Relaxed structures: P63/mmc NbSe2(0001) on Pnma Rb2ZnCl4(001)

12 cells of NbSe2(0001) on 2 of Rb2ZnCl4(001), with [11-20] along [010]; the film is strained by +2.4% and +2.3% in the plane and −1.4% along its normal. The learned potential PET-MAD placed the film on the substrate, for up to three pairs of terminations. DFT then relaxed up to 6 Å on each side of the interface, with the rest of the substrate held and the rest of the film rigid, and the same atoms of each slab alone.

The interface (48 Cl, 24 Nb, 24 Rb, 48 Se and 12 Zn atoms), relaxed in r2SCAN+rVV10:
156
Lattice="7.1018 0 0 0 18.4319 0 0 0 43.2" pbc="T T F"
Rb 5.348 4.99 7.107
Rb 5.348 14.206 7.107
Cl 3.606 7.662 7.295
Cl 7.058 7.68 7.274
Cl 3.606 16.878 7.295
Cl 7.058 16.896 7.274
Cl 5.316 1.891 7.926
Cl 5.316 11.107 7.926
Cl 1.755 4.457 8.008
Cl 1.755 13.673 8.008
Zn 1.772 6.722 8.174
Zn 1.772 15.938 8.174
Rb 1.779 1.099 8.288
Rb 1.779 10.315 8.288
Zn 5.323 2.568 10.082
Zn 5.323 11.784 10.082
Cl 1.761 7.486 10.338
Rb 5.333 8.078 10.264
Cl 1.761 16.702 10.338
Rb 5.333 17.294 10.264
Cl 5.314 4.805 10.36
Cl 5.314 14.021 10.36
Cl 0.016 1.645 11.096
Cl 3.531 1.634 11.095
Cl 0.016 10.86 11.096
Cl 3.531 10.85 11.095
Rb 1.778 4.444 11.393
Rb 1.778 13.66 11.393
Rb 1.776 9.06 13.26
Rb 1.776 18.276 13.26
Cl 0.038 6.257 13.522
Cl 3.513 6.257 13.522
Cl 0.038 15.473 13.522
Cl 3.513 15.473 13.522
Cl 1.776 2.929 14.344
Cl 1.776 12.145 14.344
Cl 5.326 0.176 14.383
Rb 5.326 3.449 14.447
Cl 5.326 9.392 14.383
Rb 5.326 12.665 14.447
Zn 5.326 7.151 14.512
Zn 5.326 16.367 14.512
Zn 1.776 2.065 16.446
Zn 1.776 11.281 16.446
Rb 1.776 5.767 16.511
Rb 1.776 14.983 16.511
Cl 5.326 6.287 16.614
Cl 1.776 9.04 16.574
Cl 5.326 15.503 16.614
Cl 1.776 18.256 16.574
Cl 3.589 2.959 17.436
Cl 7.064 2.959 17.436
Cl 3.589 12.175 17.436
Cl 7.064 12.175 17.436
Rb 5.326 0.156 17.698
Rb 5.326 9.372 17.698
Rb 5.321 4.824 19.587
Rb 5.327 14.015 19.568
Cl 3.588 16.823 19.84
Cl 7.075 16.818 19.835
Cl 3.581 7.635 19.933
Cl 7.067 7.629 19.934
Rb 1.779 1.189 20.52
Cl 5.333 1.763 20.52
Cl 1.779 4.477 20.514
Cl 1.784 13.688 20.483
Rb 1.772 10.409 20.645
Cl 5.335 10.971 20.592
Zn 1.78 15.918 20.844
Zn 1.774 6.698 20.921
Zn 5.333 2.411 22.714
Rb 5.337 17.232 22.711
Rb 5.327 8.046 22.819
Zn 5.332 11.704 22.759
Cl 5.324 4.662 22.978
Cl 5.335 13.961 22.954
Cl 1.778 16.58 22.995
Cl 1.775 7.295 23.094
Cl 0.077 1.412 23.507
Cl 3.492 1.405 23.51
Cl 0.072 10.761 23.62
Cl 3.487 10.762 23.614
Rb 1.79 4.138 23.738
Rb 1.782 13.517 23.695
Se 5.334 12.017 26.644
Se 0.019 15.125 26.622
Se 3.546 15.128 26.63
Se 1.784 18.223 26.59
Se 3.574 2.875 26.7
Se 7.093 2.874 26.705
Se 5.335 5.93 26.697
Se 0.013 8.97 26.676
Se 3.555 8.967 26.676
Se 1.784 12.04 26.726
Se 5.332 18.218 26.663
Se 1.781 5.925 26.758
Nb 0.079 0.77 28.286
Nb 3.488 0.781 28.287
Nb 1.785 9.957 28.322
Nb 5.337 9.961 28.314
Nb 3.633 13.083 28.299
Nb 7.038 13.086 28.297
Nb 5.342 16.11 28.265
Nb 1.776 16.208 28.261
Nb 1.787 3.816 28.361
Nb 5.33 3.897 28.356
Nb 3.595 6.964 28.363
Nb 7.073 6.965 28.363
Se 1.783 12.081 29.906
Se 0.02 15.147 29.9
Se 3.545 15.152 29.895
Se 5.332 18.201 29.876
Se 3.575 2.823 29.968
Se 7.094 2.821 29.962
Se 1.781 5.914 29.961
Se 5.335 5.923 30.001
Se 0.011 9.013 29.983
Se 3.558 9.011 29.982
Se 5.337 12.044 29.957
Se 1.785 18.194 29.954
Se 1.753 1.858 32.989
Se 5.304 1.858 32.989
Se 3.529 4.93 32.989
Se 7.08 4.93 32.989
Se 1.753 8.002 32.989
Se 5.304 8.002 32.989
Se 3.529 11.074 32.989
Se 7.08 11.074 32.989
Se 1.753 14.146 32.989
Se 5.304 14.146 32.989
Se 3.529 17.218 32.989
Se 7.08 17.218 32.989
Nb 3.53 0.836 34.602
Nb 7.081 0.836 34.602
Nb 1.755 3.908 34.602
Nb 5.306 3.908 34.602
Nb 3.53 6.98 34.602
Nb 7.081 6.98 34.602
Nb 1.755 10.052 34.602
Nb 5.306 10.052 34.602
Nb 3.53 13.124 34.602
Nb 7.081 13.124 34.602
Nb 1.755 16.196 34.602
Nb 5.306 16.196 34.602
Se 1.751 1.863 36.238
Se 5.301 1.863 36.238
Se 3.526 4.935 36.238
Se 7.077 4.935 36.238
Se 1.751 8.007 36.238
Se 5.301 8.007 36.238
Se 3.526 11.079 36.238
Se 7.077 11.079 36.238
Se 1.751 14.151 36.238
Se 5.301 14.151 36.238
Se 3.526 17.223 36.238
Se 7.077 17.223 36.238

The strained slab of P63/mmc NbSe2(0001) alone (24 Nb and 48 Se atoms), relaxed in r2SCAN+rVV10:
72
Lattice="7.1018 0 0 0 18.4319 0 0 0 23.04" pbc="T T F"
Se 0.007 2.843 6.746
Se 3.558 2.843 6.746
Se 1.782 5.915 6.746
Se 5.333 5.915 6.746
Se 0.007 8.987 6.746
Se 3.558 8.987 6.746
Se 1.782 12.059 6.746
Se 5.333 12.059 6.746
Se 0.007 15.131 6.746
Se 3.558 15.131 6.746
Se 1.782 18.203 6.746
Se 5.333 18.203 6.746
Nb 0.006 0.782 8.392
Nb 3.557 0.782 8.392
Nb 1.781 3.854 8.392
Nb 5.332 3.854 8.392
Nb 0.006 6.926 8.392
Nb 3.557 6.926 8.392
Nb 1.781 9.998 8.392
Nb 5.332 9.998 8.392
Nb 0.006 13.07 8.392
Nb 3.557 13.07 8.392
Nb 1.781 16.142 8.392
Nb 5.332 16.142 8.392
Se 0.006 2.848 10.021
Se 3.557 2.848 10.021
Se 1.781 5.92 10.021
Se 5.332 5.92 10.021
Se 0.006 8.992 10.021
Se 3.557 8.992 10.021
Se 1.781 12.064 10.021
Se 5.332 12.064 10.021
Se 0.006 15.136 10.021
Se 3.557 15.136 10.021
Se 1.781 18.208 10.021
Se 5.332 18.208 10.021
Se 1.782 1.81 12.976
Se 5.333 1.81 12.976
Se 0.007 4.882 12.976
Se 3.558 4.882 12.976
Se 1.782 7.954 12.976
Se 5.333 7.954 12.976
Se 0.007 11.026 12.976
Se 3.558 11.026 12.976
Se 1.782 14.098 12.976
Se 5.333 14.098 12.976
Se 0.007 17.17 12.976
Se 3.558 17.17 12.976
Nb 0.008 0.789 14.588
Nb 3.559 0.789 14.588
Nb 1.784 3.861 14.588
Nb 5.335 3.861 14.588
Nb 0.008 6.933 14.588
Nb 3.559 6.933 14.588
Nb 1.784 10.005 14.588
Nb 5.335 10.005 14.588
Nb 0.008 13.077 14.588
Nb 3.559 13.077 14.588
Nb 1.784 16.149 14.588
Nb 5.335 16.149 14.588
Se 1.78 1.816 16.225
Se 5.33 1.816 16.225
Se 0.004 4.888 16.225
Se 3.555 4.888 16.225
Se 1.78 7.96 16.225
Se 5.33 7.96 16.225
Se 0.004 11.032 16.225
Se 3.555 11.032 16.225
Se 1.78 14.104 16.225
Se 5.33 14.104 16.225
Se 0.004 17.176 16.225
Se 3.555 17.176 16.225
